Relaxed point defects in Sm2As4O9 (P-1)

Each is one defect in a periodic cell, named by the atoms that it adds and removes. Nearby atoms may have rearranged, and its site needn't be the most stable one. Unless it was free, the lattice is the bulk crystal's, which may come from another functional.

Sm in place of one O atom (As24O53Sm13, charge +1), relaxed in r2SCAN:
90
Lattice="-2.5962 -5.6946 -9.23 -8.7206 7.3448 0.0192 0.4407 9.0043 -9.2181" pbc="T T T"
As -8.259 8.684 -17.607
O -1.838 4.698 -16.147
O -8.788 9.079 -16.01
As -5.638 7.103 -15.753
As -5.174 3.891 -15.697
O -2.488 0.763 -15.417
O -4.695 5.631 -15.079
Sm -9.354 6.779 -14.882
O -3.977 3.001 -14.842
Sm -1.717 2.855 -14.631
O -6.863 7.15 -14.474
O -6.382 3.745 -14.398
O -8.268 11.146 -14.32
O -8.671 5.074 -13.264
O -9.129 8.522 -13.333
O -1.857 5.212 -13.191
Sm -6.948 9.413 -13.117
Sm -5.011 2.113 -12.855
Sm -6.246 5.499 -12.775
Sm -8.062 12.901 -12.795
O -2.702 1.943 -12.547
O -6.169 11.553 -12.504
O -10.711 6.625 -12.421
O -4.308 4.28 -12.345
O -4.617 9.259 -12.153
O -3.939 6.731 -12.061
As -9.809 5.022 -11.881
As -10.145 8.318 -11.862
As -2.948 5.165 -11.756
As -3.096 8.43 -11.779
O -6.989 7.569 -11.672
O -6.715 3.414 -11.552
O -8.453 10.473 -11.554
O -5.039 0.192 -11.471
O -4.387 -1.993 -10.373
O -8.024 12.688 -10.384
O -6.359 5.673 -10.197
As -7.921 6.906 -10.217
Sm -5.429 8.06 -10.006
As -6.727 3.866 -9.87
As -8.322 10.935 -9.91
As -4.929 -0.312 -9.816
As -8.626 14.364 -9.82
O -3.184 -4.369 -9.557
O -6.536 10.324 -9.632
O -3.251 0.269 -9.486
O -5.071 3.282 -9.473
O -6.982 14.995 -9.438
As -10.557 3.566 -8.515
As -1.972 -0.366 -8.401
As -3.703 3.756 -8.406
As -5.432 11.029 -8.348
O -2.559 -2.111 -8.132
O -6.264 12.638 -8.142
As -3.522 7.122 -8.048
O -4.332 5.387 -7.82
O -5.04 8.108 -7.766
O -4.153 3.051 -6.868
O -6.188 10.518 -6.879
O -2.531 0.043 -6.819
As -7.941 5.508 -6.591
As -1.258 5.471 -6.575
As -7.643 2.281 -6.542
As -0.82 2.283 -6.518
O -7.064 3.972 -5.959
O -6.58 6.408 -6.04
O -6.372 1.303 -5.875
O -0.27 3.977 -5.896
O -8.298 8.601 -5.857
O -4.833 -0.926 -5.845
Sm -2.874 -2.235 -5.71
Sm -4.782 5.021 -5.523
Sm -5.985 8.601 -5.536
Sm -4.057 1.237 -5.406
O -9.101 5.575 -5.224
O -1.902 2.104 -5.11
O -2.317 5.559 -5.139
O -4.577 6.931 -4.16
O -2.745 -0.497 -4.126
O -4.136 3.376 -3.942
Sm -0.507 0.402 -3.789
Sm -1.684 3.87 -3.562
O -6.935 7.678 -3.423
O -6.181 5.015 -3.288
O -8.575 9.879 -3.32
As -5.647 6.77 -2.717
As -5.329 3.479 -2.611
O -2.224 1.531 -2.401
O -9.172 5.861 -2.266
As -2.232 1.974 -0.723

Sm in place of one O atom (As24O53Sm13, charge +3), loosely relaxed in r2SCAN:
90
Lattice="-2.5962 -5.6946 -9.23 -8.7206 7.3448 0.0192 0.4407 9.0043 -9.2181" pbc="T T T"
As -8.472 8.706 -17.539
O -1.697 4.683 -16.214
O -8.645 9.141 -15.879
As -5.263 3.858 -15.755
As -5.646 7.042 -15.776
O -2.415 0.759 -15.292
O -4.7 5.587 -15.137
O -4.003 2.932 -15.032
Sm -1.693 2.899 -14.677
Sm -9.372 6.747 -14.661
O -6.324 3.728 -14.309
O -6.726 7.201 -14.33
O -8.152 11.185 -14.291
O -1.775 5.022 -13.309
Sm -6.97 9.374 -13.308
O -9.062 8.505 -13.215
O -8.623 5.11 -13.071
Sm -4.99 2.028 -12.974
Sm -6.128 5.434 -12.795
O -4.514 9.238 -12.76
Sm -8.026 12.866 -12.691
O -2.679 1.998 -12.598
O -3.808 6.598 -12.628
O -10.717 6.681 -12.415
O -4.257 4.166 -12.3
As -3.182 8.217 -12.114
O -5.941 11.379 -12.068
As -2.87 5.107 -11.913
As -10.184 8.405 -11.805
As -9.791 5.181 -11.72
O -6.687 3.245 -11.635
O -8.426 10.597 -11.591
O -5.016 0.143 -11.535
O -6.356 8.014 -11.107
Sm -5.097 9.787 -10.63
O -6.418 5.491 -10.398
O -4.516 -2.038 -10.348
O -8.162 12.737 -10.249
As -7.031 3.733 -10.014
As -5.076 -0.322 -9.858
As -8.626 10.996 -9.932
As -0.166 7.049 -9.79
As -6.883 7.097 -9.627
O -3.46 0.27 -9.356
O -6.93 10.392 -9.314
O -3.763 -4.446 -9.129
O -5.638 3.028 -9.125
O -7.365 15.075 -9.062
As -10.809 3.463 -8.663
As -3.985 3.597 -8.703
As -2.004 -0.452 -8.557
As -4.384 7.055 -8.619
O -2.614 -2.17 -8.222
O -4.541 5.3 -8.173
As -5.691 11.175 -8.194
O -6.546 12.688 -7.895
O -3.97 3.115 -7.032
O -4.37 7.548 -6.956
O -2.291 -0.018 -6.903
O -6.026 10.512 -6.668
As -7.574 2.34 -6.564
As -1.15 5.477 -6.574
As -0.728 2.256 -6.5
As -7.961 5.453 -6.543
O -4.729 -0.958 -6.222
O -6.617 6.446 -6.119
O -6.948 3.983 -5.957
O -6.295 1.36 -5.894
O -0.238 3.983 -5.859
Sm -2.808 -2.303 -5.821
Sm -4.708 5.135 -5.766
Sm -3.964 1.194 -5.657
O -8.199 8.671 -5.729
Sm -5.914 8.535 -5.347
O -2.29 5.587 -5.207
O -1.844 2.087 -5.117
O -9.038 5.503 -5.128
O -2.607 -0.55 -4.271
O -4.145 3.455 -4.122
O -4.588 6.808 -4.115
Sm -9.198 7.752 -3.732
Sm -1.663 3.86 -3.578
O -6.909 7.628 -3.345
O -6.244 4.936 -3.242
O -8.511 9.891 -3.022
As -5.125 3.631 -2.677
As -5.623 6.707 -2.669
O -2.243 1.515 -2.463
O -9.213 5.873 -2.225
As -2.501 1.973 -0.814

Sm in place of one O atom (As24O53Sm13, charge +5), loosely relaxed in r2SCAN:
90
Lattice="-2.5962 -5.6946 -9.23 -8.7206 7.3448 0.0192 0.4407 9.0043 -9.2181" pbc="T T T"
As -8.294 8.621 -17.869
O -8.618 8.955 -16.206
As -5.168 4.144 -15.813
O -2.346 0.66 -15.652
O -4.427 5.828 -15.303
As -5.21 7.509 -15.306
O -3.912 3.138 -15.168
Sm -9.183 6.767 -15.003
Sm -10.342 10.092 -14.985
O -6.251 3.977 -14.4
O -8.252 11.143 -14.31
O -6.525 7.26 -14.182
O -3.864 8.05 -14.133
O -9.02 8.534 -13.485
O -8.637 5.095 -13.324
Sm -4.94 2.181 -13.167
O -1.903 5.774 -13.111
O -2.646 2.048 -12.928
Sm -6.943 9.433 -12.828
O -10.688 6.717 -12.733
Sm -8.006 12.903 -12.749
Sm -6.318 5.472 -12.592
O -4.288 4.435 -12.521
O -6.11 11.556 -12.222
Sm -2.712 7.868 -12.093
As -10.164 8.435 -12.097
As -9.762 5.302 -11.944
O -4.936 0.164 -11.758
As -2.774 4.787 -11.775
O -8.595 10.65 -11.655
O -6.593 3.253 -11.61
O -4.772 9.109 -11.507
O -7.15 7.506 -11.397
O -3.294 6.234 -10.84
O -4.453 -2.135 -10.719
O -8.4 12.78 -10.328
O -6.514 5.377 -10.169
As -5.005 -0.414 -10.128
As -9.113 11.099 -10.069
As -7.02 3.582 -9.953
As -0.115 7.152 -9.833
As -4.491 9.219 -9.835
O -3.36 0.179 -9.67
As -7.173 7.019 -9.745
O -3.398 -4.499 -9.569
O -7.132 14.994 -9.511
O -5.474 7.779 -9.185
O -7.76 10.325 -9.055
O -5.601 2.979 -9.047
As -10.565 3.473 -8.906
As -3.963 3.61 -8.718
As -6.151 10.833 -8.656
As -2.057 -0.383 -8.613
O -2.474 -2.189 -8.493
As -3.775 6.9 -8.331
O -6.301 12.551 -8.32
O -4.508 5.283 -8.117
O -10.717 2.996 -7.208
O -2.759 -0.182 -7.003
O -3.902 3.111 -7.043
O -5.913 10.408 -7.023
As -1.133 5.38 -6.788
O -4.129 7.378 -6.734
As -0.671 2.157 -6.591
As -7.903 5.436 -6.566
As -7.51 2.226 -6.434
Sm -2.582 -2.421 -6.099
O -0.213 3.9 -6.059
O -6.581 6.44 -6.134
O -6.989 3.957 -5.843
O -8.074 8.681 -5.822
Sm -4.711 5.135 -5.673
O -6.268 1.269 -5.609
Sm -3.947 1.407 -5.644
Sm -5.784 8.582 -5.47
O -2.208 5.581 -5.389
O -9.073 5.632 -5.189
O -1.737 1.923 -5.128
O -4.479 6.897 -4.17
O -4.097 3.362 -4.122
Sm -1.594 3.946 -3.812
Sm -8.897 7.851 -3.737
O -6.731 7.736 -3.358
O -6.11 5.035 -3.32
O -8.491 9.956 -3.102
As -5.177 3.553 -2.68
As -5.466 6.736 -2.698
O -2.284 1.054 -2.513
O -0.696 -1.384 -2.336
As -2.337 1.892 -0.951

Sm in place of one O atom (As24O53Sm13, charge -1), loosely relaxed in r2SCAN:
90
Lattice="-2.5962 -5.6946 -9.23 -8.7206 7.3448 0.0192 0.4407 9.0043 -9.2181" pbc="T T T"
As -8.443 8.585 -17.67
O -1.716 4.788 -16.164
O -8.653 9.269 -16.05
As -5.252 4.075 -15.711
As -5.593 7.253 -15.73
O -2.515 0.806 -15.617
O -4.63 5.723 -15.116
Sm -9.331 6.681 -15.073
O -4.009 3.078 -15.041
O -4.359 8.132 -14.867
Sm -1.719 2.826 -14.782
O -6.818 7.157 -14.458
O -6.325 3.889 -14.295
O -8.275 11.126 -14.331
O -9.133 8.466 -13.412
O -8.684 5.074 -13.229
O -1.873 5.278 -13.186
Sm -6.96 9.403 -13.166
Sm -5.016 2.131 -13.048
Sm -8.003 12.897 -12.879
O -2.72 1.914 -12.759
Sm -6.181 5.545 -12.702
O -4.267 4.226 -12.314
O -10.729 6.642 -12.289
O -4.501 9.323 -12.085
O -4.012 6.694 -11.944
As -10.155 8.38 -11.948
As -9.765 5.083 -11.813
As -2.945 5.197 -11.742
As -2.937 8.577 -11.716
O -4.89 0.24 -11.6
O -6.656 3.38 -11.576
O -6.951 7.629 -11.632
O -8.312 10.495 -11.564
O -4.547 -2.022 -10.492
O -7.777 12.748 -10.514
O -6.548 5.617 -10.188
As -7.868 7.036 -10.139
Sm -5.291 8.119 -10.07
As -5.32 -0.38 -10.039
As -7.034 3.823 -9.942
As -8 10.993 -9.924
As -8.663 14.263 -9.9
O -6.295 10.334 -9.803
O -7.245 15.158 -9.317
O -3.807 -4.344 -9.074
O -4.012 0.246 -8.982
O -5.613 3.263 -9.013
As -2.162 -3.742 -8.619
As -2.362 -0.307 -8.493
As -3.888 3.542 -8.546
As -4.982 10.505 -8.369
O -2.784 -2.066 -8.12
O -4.108 5.299 -8.086
As -3.262 7.007 -8.073
O -6.572 12.756 -8.072
O -4.076 3.067 -6.879
As -1.33 5.611 -6.887
O -6.031 10.295 -6.925
O -2.487 0.087 -6.82
As -7.696 2.207 -6.608
As -7.961 5.471 -6.627
O -4.176 7.393 -6.633
As -0.624 2.352 -6.434
O -6.593 6.439 -6.204
O -6.383 1.262 -5.964
O -7.086 3.989 -5.957
Sm -2.832 -2.179 -5.679
Sm -4.728 5.151 -5.7
O -8.207 8.543 -5.749
O -8.732 11.194 -5.643
Sm -4.019 1.304 -5.409
O -2.303 5.617 -5.359
Sm -5.898 8.568 -5.401
O -9.09 5.605 -5.234
O -1.826 2.104 -5.087
O -2.68 -0.47 -4.095
O -4.571 6.866 -4.058
O -4.056 3.492 -4.023
Sm -9.173 7.756 -3.779
Sm -1.552 3.996 -3.744
O -6.491 2.536 -3.475
O -6.904 7.65 -3.358
O -6.193 5.01 -3.285
O -8.589 9.863 -3.041
As -5.27 3.471 -2.703
As -5.646 6.694 -2.647
O -2.299 1.366 -2.356
O -9.194 5.85 -2.325
As -2.603 2.042 -0.746

Sm in place of one O atom (As24O53Sm13, charge -3), loosely relaxed in r2SCAN:
90
Lattice="-2.5962 -5.6946 -9.23 -8.7206 7.3448 0.0192 0.4407 9.0043 -9.2181" pbc="T T T"
As -8.547 8.419 -17.649
O -1.665 4.813 -16.088
O -8.696 9.093 -16.018
As -5.109 3.999 -15.83
O -2.576 0.9 -15.464
As -5.533 7.22 -15.536
Sm -9.356 6.767 -15.013
O -3.815 3.318 -14.861
O -4.669 5.885 -14.674
Sm -10.348 10.208 -14.655
Sm -2.486 6.789 -14.649
O -6.276 3.728 -14.453
O -6.837 7.266 -14.317
O -8.17 11.061 -14.289
O -9.046 8.482 -13.272
O -1.741 5.049 -13.167
O -8.633 5.097 -13.224
Sm -4.964 2.125 -13.099
Sm -6.807 9.346 -12.983
Sm -7.94 12.845 -12.872
Sm -6.171 5.465 -12.779
O -2.673 1.937 -12.679
O -10.695 6.659 -12.312
O -4.269 4.215 -12.137
O -3.638 6.646 -12.14
As -10.123 8.386 -11.86
O -6.661 3.198 -11.784
As -9.748 5.098 -11.819
As -2.809 5.063 -11.705
As -2.943 8.397 -11.651
O -4.544 9.091 -11.72
O -4.9 0.277 -11.601
O -8.277 10.478 -11.519
O -6.737 7.541 -11.417
O -7.804 12.747 -10.529
O -4.451 -1.915 -10.438
O -6.847 5.283 -10.355
As -7.263 3.507 -10.168
As -7.859 6.864 -10.138
As -5.326 -0.334 -10.024
As -8.084 11.017 -9.871
As -8.642 14.305 -9.927
Sm -5.291 8.009 -9.565
O -6.453 10.198 -9.607
O -7.191 15.16 -9.363
O -3.641 -4.356 -9.158
O -5.926 2.95 -9.125
O -4.059 0.296 -8.911
As -4.19 3.551 -8.83
As -2.134 -3.62 -8.504
As -2.435 -0.377 -8.469
O -4.55 5.214 -8.466
As -5.036 10.693 -8.403
O -6.955 12.734 -8.059
O -2.962 -2.061 -7.916
As -2.877 7.622 -7.899
O -4.567 7.453 -7.169
O -4.117 3.092 -7.105
O -2.406 0.193 -6.855
As -1.362 5.766 -6.895
O -5.93 10.472 -6.844
As -7.642 2.185 -6.583
As -8.043 5.45 -6.624
As -0.598 2.436 -6.463
O -6.699 6.432 -6.189
Sm -4.724 5.213 -6.101
O -7.089 3.969 -6.018
O -6.325 1.289 -5.924
O -8.206 8.597 -5.789
O -4.778 -0.717 -5.605
Sm -3.972 1.413 -5.588
O -8.728 11.252 -5.621
Sm -5.891 8.592 -5.474
O -2.36 5.65 -5.382
O -9.122 5.555 -5.196
O -1.805 2.169 -5.134
O -4.571 6.828 -4.298
O -4.059 3.548 -4.216
O -2.714 -0.361 -4.068
Sm -9.197 7.801 -3.789
Sm -1.56 4.008 -3.75
O -6.392 2.492 -3.39
O -6.21 4.992 -3.366
O -6.882 7.647 -3.438
O -8.554 9.888 -3.097
As -5.16 3.551 -2.82
As -5.579 6.676 -2.833
O -2.23 1.536 -2.384
O -9.155 5.85 -2.37
As -2.482 2.094 -0.768

Sm in place of one O atom (As24O53Sm13, charge +2, atomic moments summing to 0.6 μB), relaxed in r2SCAN:
90
Lattice="-2.5962 -5.6946 -9.23 -8.7206 7.3448 0.0192 0.4407 9.0043 -9.2181" pbc="T T T"
As -8.256 8.685 -17.599
O -1.864 4.709 -16.138
O -8.782 9.086 -16.004
As -5.177 3.95 -15.687
As -5.635 7.119 -15.738
O -2.466 0.739 -15.395
O -4.684 5.643 -15.049
O -4.401 8.087 -15.024
O -4.015 2.95 -14.901
Sm -9.332 6.764 -14.869
Sm -1.734 2.85 -14.648
O -6.867 7.15 -14.468
O -6.385 3.754 -14.393
O -8.283 11.155 -14.327
O -8.68 5.057 -13.254
O -9.138 8.524 -13.339
O -1.858 5.24 -13.174
Sm -6.973 9.422 -13.15
Sm -5.013 2.115 -12.858
Sm -6.246 5.504 -12.763
Sm -8.069 12.905 -12.795
O -2.711 1.95 -12.558
O -6.175 11.548 -12.508
O -4.302 4.286 -12.398
O -10.719 6.626 -12.428
O -4.642 9.251 -12.083
O -3.958 6.732 -12.002
As -9.828 5.027 -11.874
As -10.157 8.323 -11.87
As -2.957 5.157 -11.755
O -7.012 7.578 -11.673
As -3.103 8.433 -11.742
O -8.46 10.472 -11.557
O -5.051 0.189 -11.488
O -6.702 3.424 -11.536
O -4.399 -1.992 -10.381
O -8.016 12.685 -10.381
O -6.382 5.696 -10.183
As -7.954 6.915 -10.216
Sm -5.511 8.142 -10.046
As -6.697 3.877 -9.858
As -8.343 10.94 -9.916
As -4.957 -0.316 -9.83
As -8.616 14.359 -9.81
O -3.181 -4.36 -9.564
O -6.55 10.315 -9.616
O -3.289 0.28 -9.475
O -4.999 3.346 -9.517
O -6.973 14.992 -9.436
As -10.569 3.577 -8.505
As -2.001 -0.361 -8.405
As -3.644 3.694 -8.415
As -5.42 11.053 -8.358
O -2.581 -2.102 -8.126
As -3.413 7.025 -8.146
O -6.274 12.635 -8.124
O -4.223 5.406 -7.858
O -4.836 8.007 -7.811
O -4.173 3.064 -6.88
O -6.131 10.485 -6.887
O -2.543 0.053 -6.814
As -1.207 5.424 -6.573
As -7.952 5.531 -6.59
As -0.819 2.249 -6.513
As -7.657 2.294 -6.55
O -6.56 6.424 -6.089
O -7.077 3.99 -5.964
O -6.378 1.32 -5.885
O -0.253 3.954 -5.896
O -8.295 8.584 -5.841
Sm -2.865 -2.219 -5.701
Sm -4.814 4.994 -5.513
Sm -5.991 8.603 -5.483
Sm -4.062 1.24 -5.403
O -2.336 5.547 -5.192
O -9.093 5.601 -5.208
O -1.906 2.099 -5.108
O -4.58 6.928 -4.18
O -2.766 -0.493 -4.091
O -4.142 3.365 -3.946
Sm -0.515 0.398 -3.76
Sm -1.698 3.87 -3.564
O -6.93 7.676 -3.419
O -6.176 5.012 -3.299
O -8.589 9.878 -3.31
As -5.64 6.76 -2.72
As -5.335 3.467 -2.611
O -2.249 1.515 -2.385
O -9.173 5.86 -2.253
As -2.235 1.979 -0.71

Sm in place of one O atom (As24O53Sm13, charge +4, atomic moments summing to 0.6 μB), loosely relaxed in r2SCAN:
90
Lattice="-2.5962 -5.6946 -9.23 -8.7206 7.3448 0.0192 0.4407 9.0043 -9.2181" pbc="T T T"
As -8.413 8.678 -17.767
O -8.605 9.171 -16.115
As -5.172 4.128 -15.816
O -2.363 0.727 -15.488
O -4.428 5.808 -15.297
As -5.207 7.486 -15.291
O -3.926 3.122 -15.151
Sm -9.209 6.784 -14.921
Sm -10.347 10.157 -14.887
O -6.252 3.968 -14.395
O -8.232 11.17 -14.284
O -3.813 8.016 -14.179
O -6.498 7.256 -14.131
O -9.025 8.56 -13.414
O -8.642 5.083 -13.291
Sm -4.952 2.167 -13.163
O -1.884 5.711 -13.137
O -2.667 2.035 -12.846
Sm -6.926 9.421 -12.787
Sm -7.973 12.909 -12.751
O -10.683 6.714 -12.676
Sm -6.319 5.446 -12.573
O -4.287 4.412 -12.496
O -6.057 11.552 -12.236
Sm -2.706 7.816 -12.076
As -10.165 8.438 -12.029
As -9.776 5.27 -11.916
O -4.984 0.146 -11.758
As -2.736 4.711 -11.779
O -4.778 8.903 -11.702
O -6.596 3.199 -11.624
O -8.532 10.673 -11.616
O -7.21 7.454 -11.348
O -3.206 6.144 -10.823
O -4.499 -2.158 -10.73
O -8.297 12.846 -10.345
O -6.596 5.281 -10.17
As -5.032 -0.442 -10.129
As -7.028 3.481 -9.958
As -4.575 9.103 -9.99
As -8.937 11.133 -9.992
As -0.133 7.178 -9.851
O -3.373 0.142 -9.702
As -7.164 6.945 -9.701
O -3.5 -4.508 -9.54
O -7.225 15.146 -9.403
O -5.381 7.537 -9.316
O -5.582 2.92 -9.074
O -7.537 10.435 -9.071
As -10.637 3.434 -8.912
As -3.945 3.549 -8.712
As -5.952 11.158 -8.659
As -2.069 -0.403 -8.635
O -2.496 -2.201 -8.495
As -3.752 6.86 -8.398
O -4.474 5.219 -8.136
O -6.605 12.773 -8.1
O -2.049 -4.359 -7.227
O -2.75 -0.166 -7.026
O -3.925 3.055 -7.034
O -5.814 10.571 -7.024
As -1.105 5.456 -6.76
O -4.164 7.377 -6.812
As -0.657 2.218 -6.633
As -7.905 5.402 -6.585
As -7.511 2.193 -6.427
O -6.601 6.451 -6.199
Sm -2.576 -2.416 -6.104
O -0.205 3.945 -6.051
O -8.062 8.73 -5.877
O -6.976 3.967 -5.837
Sm -4.721 5.143 -5.714
O -6.271 1.238 -5.598
Sm -3.945 1.391 -5.597
Sm -5.775 8.623 -5.571
O -2.231 5.589 -5.392
O -1.724 1.951 -5.179
O -9.073 5.64 -5.207
O -4.494 6.906 -4.222
O -4.081 3.388 -4.138
Sm -1.606 3.947 -3.817
Sm -8.906 7.853 -3.807
O -6.74 7.757 -3.438
O -6.121 5.047 -3.347
O -8.514 9.946 -3.111
As -5.485 6.763 -2.752
As -5.159 3.585 -2.688
O -2.295 1.053 -2.586
O -0.67 -1.356 -2.362
As -2.417 1.855 -1.004

Sm in place of one O atom (As24O53Sm13, charge +6, atomic moments summing to 0.8 μB), loosely relaxed in r2SCAN:
90
Lattice="-2.5962 -5.6946 -9.23 -8.7206 7.3448 0.0192 0.4407 9.0043 -9.2181" pbc="T T T"
As -8.319 8.611 -17.878
O -8.636 8.949 -16.216
As -5.146 4.159 -15.782
O -2.379 0.683 -15.611
As -5.157 7.503 -15.263
O -4.386 5.822 -15.23
O -3.907 3.137 -15.133
Sm -9.237 6.771 -15.008
Sm -10.326 10.117 -14.985
O -6.253 3.986 -14.386
O -8.219 11.133 -14.321
O -6.463 7.283 -14.128
O -3.776 8.049 -14.105
O -9.026 8.539 -13.486
O -8.66 5.122 -13.315
Sm -4.954 2.134 -13.179
O -1.857 5.619 -13.135
O -2.613 2.155 -12.849
Sm -6.931 9.426 -12.843
Sm -7.931 12.906 -12.78
O -10.716 6.759 -12.718
Sm -6.391 5.464 -12.586
O -4.307 4.393 -12.489
O -6.077 11.528 -12.213
Sm -2.716 7.897 -12.053
As -10.142 8.456 -12.077
As -2.777 4.763 -11.87
As -9.789 5.334 -11.931
O -4.957 0.156 -11.756
O -8.604 10.685 -11.704
O -6.592 3.241 -11.609
O -4.748 9.048 -11.464
O -7.17 7.514 -11.381
O -3.09 6.103 -10.802
O -4.47 -2.147 -10.716
O -8.384 12.801 -10.35
O -6.53 5.374 -10.174
As -4.995 -0.417 -10.12
As -9.143 11.164 -10.143
As -7.02 3.565 -9.951
As -0.119 7.174 -9.855
As -4.539 9.254 -9.786
O -3.331 0.162 -9.718
As -7.196 7.008 -9.735
O -3.362 -4.504 -9.608
O -7.14 15.01 -9.532
O -5.488 7.776 -9.158
O -7.903 10.363 -9.052
O -5.599 2.983 -9.035
As -10.541 3.466 -8.92
As -3.967 3.636 -8.737
As -6.264 10.836 -8.661
As -2.037 -0.381 -8.645
O -2.45 -2.193 -8.502
As -3.808 6.924 -8.333
O -6.371 12.55 -8.32
O -4.525 5.303 -8.131
O -10.709 2.995 -7.221
O -3.869 3.14 -7.063
O -2.751 -0.177 -7.04
O -6.008 10.392 -7.039
As -1.15 5.393 -6.778
O -4.117 7.395 -6.729
As -0.677 2.158 -6.583
As -7.896 5.43 -6.579
As -7.485 2.213 -6.45
Sm -2.541 -2.401 -6.137
O -0.233 3.912 -6.05
O -6.584 6.44 -6.135
O -6.975 3.952 -5.856
O -8.081 8.681 -5.812
Sm -3.93 1.413 -5.688
Sm -4.711 5.131 -5.68
O -6.244 1.258 -5.618
Sm -5.794 8.58 -5.473
O -2.224 5.594 -5.379
O -9.074 5.614 -5.198
O -1.739 1.916 -5.119
O -4.49 6.892 -4.174
O -4.089 3.356 -4.136
Sm -1.616 3.942 -3.807
Sm -8.895 7.866 -3.73
O -6.732 7.728 -3.357
O -6.097 5.016 -3.315
O -8.501 9.978 -3.104
As -5.147 3.536 -2.68
As -5.467 6.729 -2.694
O -2.301 1.035 -2.496
O -0.721 -1.391 -2.369
As -2.325 1.883 -0.932

Sm in place of one O atom (As24O53Sm13, charge -2, atomic moments summing to 0.6 μB), loosely relaxed in r2SCAN:
90
Lattice="-2.5962 -5.6946 -9.23 -8.7206 7.3448 0.0192 0.4407 9.0043 -9.2181" pbc="T T T"
As -8.28 8.655 -17.586
O -1.803 4.744 -16.115
O -8.654 9.202 -15.95
As -4.986 4.045 -15.753
O -2.441 0.863 -15.613
As -5.576 7.074 -15.541
Sm -9.282 6.768 -15.061
O -3.822 3.192 -14.773
Sm -10.34 10.18 -14.592
O -6.269 3.821 -14.502
O -4.575 6.028 -14.428
O -6.78 7.372 -14.253
O -8.259 11.244 -14.258
O -8.69 5.093 -13.321
O -9.073 8.443 -13.264
O -1.919 5.369 -13.069
Sm -5.008 2.124 -13.032
Sm -6.902 9.472 -12.885
O -2.723 1.827 -12.696
Sm -6.114 5.551 -12.703
Sm -8.093 12.952 -12.69
O -4.524 9.492 -12.572
O -10.725 6.616 -12.257
O -6.183 11.631 -12.33
O -4.285 4.136 -12.141
As -9.75 5.045 -11.881
O -6.759 3.302 -11.802
As -10.159 8.332 -11.849
As -3.181 8.776 -11.749
O -4.98 0.208 -11.602
As -2.929 5.095 -11.592
O -8.658 10.722 -11.641
O -4.044 6.538 -11.484
O -6.59 7.644 -11.337
O -4.413 -2.006 -10.518
O -8.122 12.831 -10.294
O -6.706 5.336 -10.212
As -7.868 6.983 -10.211
As -7.147 3.524 -10.119
As -5.093 -0.356 -9.963
As -8.659 11.094 -9.939
As -8.658 14.528 -9.775
O -7.086 10.269 -9.613
O -3.444 -4.395 -9.406
Sm -5.142 6.967 -9.373
O -3.555 0.286 -9.277
O -5.705 2.817 -9.319
O -7.057 15.15 -9.314
As -4.039 3.348 -8.746
As -5.557 10.417 -8.67
As -2.091 -0.402 -8.467
As -10.695 3.573 -8.527
O -4.422 5.044 -8.417
O -2.705 -2.123 -8.15
O -6.272 12.732 -8.085
As -2.761 7.679 -7.897
O -4.398 7.363 -7.099
O -4.179 2.961 -7.036
O -6.063 10.37 -6.989
As -1.324 5.787 -6.923
O -2.31 0.04 -6.819
As -8.007 5.418 -6.63
As -7.62 2.249 -6.468
As -0.609 2.412 -6.454
O -6.624 6.453 -6.446
O -4.724 -0.759 -6.276
O -6.998 4.019 -5.972
Sm -4.709 5.133 -5.997
O -8.196 8.601 -5.772
Sm -2.856 -2.179 -5.658
O -6.373 1.347 -5.686
O -8.739 11.268 -5.67
Sm -4.02 1.271 -5.499
Sm -5.878 8.57 -5.502
O -2.316 5.681 -5.404
O -9.028 5.606 -5.168
O -1.839 2.148 -5.123
O -4.591 6.822 -4.273
O -4.197 3.53 -4.199
O -2.722 -0.523 -4.033
Sm -1.56 4.032 -3.792
Sm -9.207 7.779 -3.811
O -6.899 7.675 -3.5
O -6.273 5.066 -3.284
O -8.608 9.872 -3.122
As -5.243 3.599 -2.755
As -5.619 6.729 -2.805
O -2.389 1.431 -2.363
O -9.143 6.007 -2.232
As -2.392 2.069 -0.708
